Relaxed structures from a DFT study of Si on Hf's site next to a vacancy of O in HfO2 (P21/c); on the O site with 3 Hf at a mean 2.08 Å

They can include metastable forms, forms that only their symmetry keeps from distorting, and reference structures, such as a clean host or a free molecule. Many lattices were held, and may come from another functional. Learned potentials proposed many of the starting structures, and made any amorphous part.

A supercell with the defect (47 Hf, 95 O and 1 Si atoms, charge +1, net moment 1 μB), relaxed in HSE06:
143
Lattice="-4.2489 10.3633 -5.2169 4.2489 10.3633 5.2169 11.0918 -5.1816 -5.2374" pbc="T T T"
O 6.819 6.236 -8.101
O 6.617 8.911 -7.755
O 6.504 3.658 -7.617
O 8.508 0.917 -7.069
O 3.438 6.11 -7.082
O 8.499 11.235 -7.043
Hf 5.101 10.126 -6.771
Hf 5.096 4.88 -6.749
Hf 7.377 7.516 -6.366
Hf 7.298 2.341 -6.287
Hf 2.208 7.555 -6.311
O 9.044 8.622 -6.052
O 8.979 -1.634 -6.001
O 3.879 3.488 -5.988
O 8.958 3.555 -5.973
O 3.894 8.675 -6.007
O -1.248 8.731 -5.941
O 10.733 -3.714 -5.56
O 5.788 6.442 -5.476
O 10.845 1.291 -5.363
O 5.78 11.621 -5.354
O 10.892 11.705 -5.367
O 5.741 1.244 -5.338
O 10.857 6.45 -5.347
O 0.592 6.487 -5.319
O 0.619 11.622 -5.329
O 6.191 3.912 -5.053
O 1.092 9.111 -5.094
O 6.25 9.085 -5.141
O 8.103 6.816 -4.513
O 2.967 6.856 -4.461
O -2.263 11.883 -4.48
O 8.072 1.695 -4.414
O 2.944 12.067 -4.425
O 8.087 12.093 -4.417
Hf 9.813 -2.378 -4.237
Hf 4.667 7.99 -4.171
Hf 4.643 2.794 -4.118
Hf 9.766 2.802 -4.13
Hf -0.484 8.008 -4.136
Hf 9.774 7.983 -4.148
Hf -0.492 13.143 -4.132
Hf 4.663 13.174 -4.146
Hf 9.796 13.197 -4.095
Si -3.158 10.59 -3.878
Hf 6.894 0.196 -3.693
Hf 11.994 0.223 -3.721
Hf 1.76 5.406 -3.7
Hf 6.89 5.38 -3.709
Hf 11.993 5.404 -3.708
Hf 1.759 10.587 -3.703
Hf 6.886 10.58 -3.721
Hf 11.985 10.59 -3.712
Hf 6.892 15.776 -3.702
O 8.599 -0.893 -3.417
O 3.437 4.262 -3.371
O 8.58 4.273 -3.373
O 3.443 9.448 -3.405
O 8.567 9.44 -3.419
O 3.47 14.665 -3.398
O 8.578 14.673 -3.411
O -1.909 9.669 -3.266
O 5.321 6.498 -2.784
O 10.41 11.601 -2.764
O 5.309 11.687 -2.754
O 5.318 1.323 -2.724
O 10.45 1.308 -2.74
O 0.199 6.533 -2.734
O 10.411 6.505 -2.741
O 0.154 11.692 -2.72
O 5.321 16.874 -2.717
O 5.78 -1.337 -2.496
O 5.769 3.842 -2.468
O 10.915 3.837 -2.501
O 0.654 3.853 -2.522
O 0.535 9.048 -2.516
O 5.773 9.024 -2.517
O 10.906 9.01 -2.514
O 0.66 14.205 -2.505
O 5.789 14.214 -2.508
O 2.528 0.913 -1.87
O 12.717 6.076 -1.85
O 7.636 0.872 -1.815
O 2.499 6.067 -1.823
O 7.637 6.075 -1.844
O 2.485 11.234 -1.827
O 7.627 11.243 -1.846
O 2.516 16.459 -1.827
Hf 4.222 -0.201 -1.54
Hf 4.198 4.942 -1.52
Hf -0.894 4.989 -1.536
Hf 9.344 4.962 -1.531
Hf 4.213 10.138 -1.544
Hf 9.333 10.138 -1.545
Hf -0.905 10.165 -1.462
Hf -0.88 15.341 -1.53
Hf 4.23 15.335 -1.539
Hf 1.299 2.373 -1.157
Hf 6.452 2.367 -1.086
Hf 11.604 2.387 -1.075
Hf 6.442 7.545 -1.107
Hf 1.317 7.561 -1.089
Hf 11.55 7.568 -1.092
Hf 1.328 12.743 -1.095
Hf 6.44 12.724 -1.11
Hf 1.367 17.92 -1.106
O 8.146 3.482 -0.783
O 13.366 3.482 -0.779
O 3.013 8.664 -0.79
O 8.136 8.656 -0.792
O 3.026 13.85 -0.813
O 3.001 3.458 -0.746
O 4.875 11.626 -0.162
O 4.878 6.428 -0.144
O 10.008 6.443 -0.117
O 5.315 3.9 0.133
O 10.483 3.926 0.101
O 0.258 3.978 0.091
O 0.232 9.115 0.115
O 5.333 9.096 0.114
O 10.457 9.096 0.106
O 0.222 14.323 0.11
O 5.345 14.312 0.089
O 0.307 19.838 0.307
O 2.075 6.881 0.783
O 7.191 6.871 0.77
O 12.359 6.876 0.766
O 7.196 12.045 0.753
O 2.068 12.089 0.782
O 2.06 17.313 0.812
Hf 3.776 8 1.09
Hf 8.893 7.983 1.072
Hf 3.782 13.183 1.053
Hf 6.003 5.387 1.499
Hf 6.017 10.576 1.497
O 2.573 4.249 1.838
O 7.698 9.442 1.838
O 2.609 9.494 1.819
O 2.604 14.676 1.809
O 4.466 11.691 2.415
O 4.445 6.501 2.468
O 4.905 9.031 2.777
Hf 3.352 10.22 3.703
